Relaxed surfaces of HfAlAu (F-43m)

Miller indices refer to the conventional cell with roughly a = 6.2 Å. A slab's termination, or an adsorbate's site, needn't be the most stable one. Unless it was free, the lattice is the bulk crystal's, which may come from another functional.

A (111) slab (4 Al, 4 Au and 4 Hf atoms), relaxed in r2SCAN with the first 6 atoms held:
12
Lattice="4.4192 0 0 -2.2096 3.8271 0 0 0 27.6288" pbc="T T F"
Al 2.21 1.276 11.108
Au 0 0 12.01
Hf 0 2.551 12.912
Al 0 0 14.716
Au 0 2.551 15.619
Hf 2.21 1.276 16.521
Al 0 2.551 7.821
Au 2.21 1.276 8.434
Hf 0 0 9.273
Al 0 2.551 18.306
Au 2.21 1.276 19.279
Hf 0 0 20.013

A (100) slab (10 Al, 10 Au and 10 Hf atoms), relaxed in r2SCAN:
30
Lattice="6.2496 0 0 0 6.2496 0 0 0 30.6241" pbc="T T F"
Au 1.562 4.687 7.938
Hf 5.929 0.321 9.074
Hf 3.446 2.804 9.074
Al 0.024 3.149 9.102
Al 3.101 6.226 9.102
Au 1.562 1.562 10.646
Au 4.687 4.687 10.646
Hf 3.138 0.013 12.2
Al 3.123 3.127 12.173
Hf 6.237 3.112 12.2
Al 0.002 6.247 12.173
Au 1.562 4.687 13.735
Au 4.687 1.562 13.761
Hf 0.008 0 15.312
Al 3.124 0 15.312
Al 0.001 3.125 15.312
Hf 3.117 3.125 15.312
Au 1.562 1.562 16.889
Au 4.687 4.687 16.863
Hf 6.237 3.138 18.424
Hf 3.138 6.236 18.424
Al 0.002 0.003 18.451
Al 3.123 3.122 18.451
Au 4.687 1.562 19.979
Au 1.562 4.687 19.978
Al 3.101 0.024 21.522
Al 0.024 3.101 21.522
Hf 3.446 3.446 21.55
Hf 5.929 5.929 21.55
Au 1.562 1.562 22.686

A (331) slab (10 Al, 10 Au and 10 Hf atoms), relaxed in r2SCAN with the first 12 atoms held:
30
Lattice="4.4192 0 0 2.2096 9.6313 0 0 0 28.6208" pbc="T T F"
Al 4.419 4.055 11.801
Au 2.21 2.535 12.16
Hf 4.419 1.014 12.518
Al 2.21 7.604 13.235
Au 4.419 6.083 13.593
Hf 2.21 4.562 13.952
Al 2.21 1.521 14.669
Au 0 0 15.027
Hf 4.419 8.111 15.386
Al 4.419 5.069 16.103
Au 2.21 3.548 16.461
Hf 4.419 2.028 16.819
Al 4.419 2.765 7.836
Au 2.21 1.376 7.998
Hf 2.21 9.517 8.192
Al 2.21 6.42 9.151
Au 4.419 5.045 9.316
Hf 2.21 3.523 9.62
Al 2.21 0.479 10.39
Au 2.21 8.618 10.727
Hf 4.419 7.11 11.075
Al 2.21 8.643 17.542
Au 4.419 7.132 17.897
Hf 2.209 5.595 18.23
Al 2.21 2.481 18.962
Au 4.419 0.965 19.366
Hf 4.419 9.115 19.681
Al 4.419 5.831 20.291
Au 2.21 4.446 20.669
Hf 4.419 3.013 21.071

A (110) slab (14 Al, 14 Au and 14 Hf atoms), relaxed in r2SCAN with the first 24 atoms held:
42
Lattice="4.4192 0 0 0 12.4993 0 0 0 30.467" pbc="T T F"
Hf 0 0 11.919
Au 2.21 1.562 11.919
Al 0 3.125 11.919
Hf 0 6.25 11.919
Au 2.21 7.812 11.919
Al 0 9.374 11.919
Al 2.21 0 14.129
Hf 2.21 3.125 14.129
Au 0 4.687 14.129
Al 2.21 6.25 14.129
Hf 2.21 9.374 14.129
Au 0 10.937 14.129
Hf 0 0 16.338
Au 2.21 1.562 16.338
Al 0 3.125 16.338
Hf 0 6.25 16.338
Au 2.21 7.812 16.338
Al 0 9.374 16.338
Al 2.21 0 18.548
Hf 2.21 3.125 18.548
Au 0 4.687 18.548
Al 2.21 6.25 18.548
Hf 2.21 9.374 18.548
Au 0 10.937 18.548
Hf 0 12.367 7.527
Au 2.21 1.352 7.634
Al 0 2.75 7.798
Hf 2.21 3.108 9.682
Au 0 4.664 9.724
Hf 2.21 9.345 9.735
Au 0 10.84 9.709
Al 2.21 12.402 9.751
Al 2.21 6.059 9.86
Al 0 9.184 20.606
Al 0 3.027 20.717
Au 2.21 7.788 20.742
Hf 0 12.47 20.733
Au 2.21 1.466 20.76
Hf 0 6.233 20.784
Al 2.21 5.873 22.669
Au 0 4.477 22.833
Hf 2.21 2.992 22.942
